Relaxed structures: Pnma BaCl2(001) on Cmcm BaZnOS(011)

3 cells of BaCl2(001) on 2 of BaZnOS(011), with [100] along [100]; the film is strained by +0.6% and +0.5% in the plane and −0.4% along its normal. The learned potential PET-MAD placed the film on the substrate, for up to three pairs of terminations. DFT then relaxed up to 6 Å on each side of the interface, with the rest of the substrate held and the rest of the film rigid, and the same atoms of each slab alone.

The interface (52 Ba, 48 Cl, 28 O, 28 S and 28 Zn atoms), relaxed in r2SCAN+rVV10:
184
Lattice="7.8639 0 0 0 14.2108 0 0 0 50.4" pbc="T T F"
S 1.968 3.307 6.632
S 5.9 3.307 6.632
Zn 0.001 4.496 6.699
Zn 3.933 4.496 6.699
Ba 0.001 11.599 6.767
Ba 3.933 11.599 6.767
O 1.964 13.232 7.247
O 5.896 13.232 7.247
S 1.967 9.196 7.409
S 5.899 9.196 7.409
O 0.001 6.119 7.599
O 3.933 6.119 7.599
Zn 0 8.024 7.942
Zn 3.932 8.024 7.942
Ba 0.001 1.097 7.97
Ba 3.933 1.097 7.97
Ba 1.967 5.762 9.232
Ba 5.899 5.762 9.232
Zn 1.965 12.954 9.19
Zn 5.897 12.954 9.19
S 3.93 11.865 9.784
S 7.862 11.865 9.784
O 1.962 0.555 9.934
O 5.894 0.555 9.934
O -0.001 7.764 9.992
O 3.931 7.764 9.992
S -0.001 3.387 10.24
S 3.931 3.387 10.24
Ba 1.965 9.505 10.734
Ba 5.897 9.505 10.734
Zn 1.965 2.336 10.807
Zn 5.897 2.336 10.807
Zn 0 7.189 11.896
Zn 3.932 7.189 11.896
Ba 0 14.197 11.942
Ba 3.932 14.197 11.942
S 1.966 6.087 12.419
S 5.898 6.087 12.419
O 1.966 1.878 12.73
O 5.898 1.878 12.73
O 0 8.984 12.73
O 3.932 8.984 12.73
S 1.966 11.88 13.042
S 5.898 11.88 13.042
Ba 0 3.771 13.518
Ba 3.932 3.771 13.518
Zn 0 10.779 13.565
Zn 3.932 10.779 13.565
Zn 1.966 1.39 14.649
Zn 5.898 1.39 14.649
Ba 1.966 8.398 14.695
Ba 5.898 8.398 14.695
S 0 0.288 15.172
S 3.932 0.288 15.172
O 1.966 3.185 15.483
O 5.898 3.185 15.483
O 0 10.29 15.483
O 3.932 10.29 15.483
S 0 6.082 15.794
S 3.932 6.082 15.794
Zn 1.966 4.98 16.317
Zn 5.898 4.98 16.317
Ba 1.966 12.183 16.271
Ba 5.898 12.183 16.271
Ba 0 2.599 17.448
Ba 3.932 2.599 17.448
Zn 0 9.802 17.401
Zn 3.932 9.802 17.401
S 1.966 8.7 17.924
S 5.898 8.7 17.924
O 1.966 4.492 18.236
O 5.898 4.492 18.236
O 0 11.597 18.236
O 3.932 11.597 18.236
S 1.966 0.283 18.547
S 5.898 0.283 18.547
Ba 0 6.384 19.024
Ba 3.932 6.384 19.024
Zn 0 13.392 19.07
Zn 3.932 13.392 19.07
Zn 1.964 4.023 20.159
Zn 5.897 4.011 20.155
Ba 5.895 11.05 20.206
Ba 1.969 11.062 20.212
S -0.001 2.938 20.716
S 3.929 2.953 20.72
O 1.966 5.808 21.025
O 5.896 5.811 20.963
O 0 12.924 21.01
O 3.925 12.888 21
S 0.01 8.729 21.121
S 3.926 8.728 21.184
Zn 5.903 7.634 21.691
Ba 5.86 0.538 21.793
Ba 1.982 0.61 21.75
Zn 1.964 7.641 21.772
Ba 3.939 5.318 23.004
Ba 7.848 5.308 22.951
Zn 3.932 12.464 23.002
Zn 7.858 12.494 22.98
S 5.908 11.361 23.435
O 3.734 0.097 23.605
O 5.951 7.226 23.59
S 1.949 11.315 23.552
O 0.266 0.093 23.718
O 1.923 7.307 23.692
S 5.888 2.985 23.986
Zn 7.796 1.853 24.243
Ba 7.814 8.92 24.194
S 1.945 3.008 24.291
Ba 4.044 8.847 24.32
Zn 4.031 1.746 24.471
Ba 1.871 13.491 25.929
Cl 3.845 6.513 26.576
Cl 3.918 10.895 26.687
Cl 4.045 1.421 26.797
Cl 6.782 13.479 27.011
Cl 6.828 8.729 27.18
Ba 2.127 3.839 27.292
Cl 6.883 3.943 27.339
Ba 1.984 8.84 27.804
Cl 1.279 1.326 28.668
Cl 1.207 11.512 28.684
Cl 1.149 6.228 28.833
Ba 5.985 6.264 29.106
Ba 6.035 11.305 29.076
Ba 6.156 1.477 29.16
Cl 3.903 3.986 29.806
Cl 3.981 13.46 29.839
Cl 3.994 8.716 29.937
Cl 0.116 8.781 30.928
Cl 0.032 3.956 31.164
Cl 7.849 13.483 31.235
Ba 2.215 1.632 31.663
Ba 2.215 6.369 31.663
Ba 2.215 11.106 31.663
Cl 5.311 1.632 32.133
Cl 5.311 6.369 32.133
Cl 5.311 11.106 32.133
Cl 3.073 3.992 33.422
Cl 3.073 8.729 33.422
Cl 3.073 13.466 33.422
Ba 6.173 3.99 33.888
Ba 6.173 8.727 33.888
Ba 6.173 13.464 33.888
Cl 0.501 1.617 34.382
Cl 0.501 6.353 34.382
Cl 0.501 11.09 34.382
Cl 4.435 1.614 35.864
Cl 4.435 6.351 35.864
Cl 4.435 11.088 35.864
Ba 2.241 3.988 36.358
Ba 2.241 8.725 36.358
Ba 2.241 13.462 36.358
Cl 7.008 3.986 36.823
Cl 7.008 8.723 36.823
Cl 7.008 13.46 36.823
Cl 1.379 1.629 38.112
Cl 1.379 6.366 38.112
Cl 1.379 11.103 38.112
Ba 6.147 1.628 38.58
Ba 6.147 6.365 38.58
Ba 6.147 11.102 38.58
Cl 3.955 3.993 39.09
Cl 3.955 8.73 39.09
Cl 3.955 13.467 39.09
Cl 0.021 3.993 40.516
Cl 0.021 8.73 40.516
Cl 0.021 13.467 40.516
Ba 2.179 1.622 41.181
Ba 2.179 6.359 41.181
Ba 2.179 11.096 41.181
Cl 5.235 1.629 41.468
Cl 5.235 6.366 41.468
Cl 5.235 11.103 41.468
Cl 3.109 3.992 43.011
Cl 3.109 8.729 43.011
Cl 3.109 13.466 43.011
Ba 6.206 3.995 43.076
Ba 6.206 8.732 43.076
Ba 6.206 13.469 43.076
Cl 0.119 1.627 43.745
Cl 0.119 6.364 43.745
Cl 0.119 11.101 43.745

The strained slab of Pnma BaCl2(001) alone (24 Ba and 48 Cl atoms), relaxed in r2SCAN+rVV10:
72
Lattice="7.8639 0 0 0 14.2108 0 0 0 30.72" pbc="T T F"
Cl 4.029 1.622 6.732
Cl 4.029 6.358 6.732
Cl 4.029 11.095 6.732
Ba 2.245 3.99 7.409
Ba 2.245 8.727 7.409
Ba 2.245 13.464 7.409
Cl 7.008 3.992 7.469
Cl 7.008 8.729 7.469
Cl 7.008 13.466 7.469
Cl 1.284 1.623 9.019
Cl 1.284 6.36 9.019
Cl 1.284 11.097 9.019
Ba 6.092 1.622 9.304
Ba 6.092 6.359 9.304
Ba 6.092 11.096 9.304
Cl 3.929 3.992 9.966
Cl 3.929 8.729 9.966
Cl 3.929 13.466 9.966
Cl 0 3.993 11.402
Cl 0 8.73 11.402
Cl 0 13.467 11.402
Ba 2.19 1.629 11.907
Ba 2.19 6.366 11.907
Ba 2.19 11.103 11.907
Cl 5.286 1.628 12.377
Cl 5.286 6.365 12.377
Cl 5.286 11.102 12.377
Cl 3.048 3.988 13.666
Cl 3.048 8.725 13.666
Cl 3.048 13.462 13.666
Ba 6.148 3.986 14.131
Ba 6.148 8.723 14.131
Ba 6.148 13.46 14.131
Cl 0.476 1.613 14.625
Cl 0.476 6.35 14.625
Cl 0.476 11.087 14.625
Cl 4.41 1.611 16.108
Cl 4.41 6.347 16.108
Cl 4.41 11.084 16.108
Ba 2.217 3.984 16.602
Ba 2.217 8.721 16.602
Ba 2.217 13.458 16.602
Cl 6.983 3.982 17.067
Cl 6.983 8.719 17.067
Cl 6.983 13.456 17.067
Cl 1.355 1.625 18.356
Cl 1.355 6.362 18.356
Cl 1.355 11.099 18.356
Ba 6.122 1.624 18.824
Ba 6.122 6.361 18.824
Ba 6.122 11.098 18.824
Cl 3.93 3.989 19.333
Cl 3.93 8.726 19.333
Cl 3.93 13.463 19.333
Cl 7.86 3.989 20.759
Cl 7.86 8.726 20.759
Cl 7.86 13.463 20.759
Ba 2.154 1.618 21.424
Ba 2.154 6.355 21.424
Ba 2.154 11.092 21.424
Cl 5.21 1.625 21.711
Cl 5.21 6.362 21.711
Cl 5.21 11.099 21.711
Cl 3.084 3.988 23.254
Ba 6.181 3.991 23.319
Cl 3.084 8.725 23.254
Ba 6.181 8.728 23.319
Cl 3.084 13.462 23.254
Ba 6.181 13.465 23.319
Cl 0.094 1.623 23.988
Cl 0.094 6.36 23.988
Cl 0.094 11.097 23.988
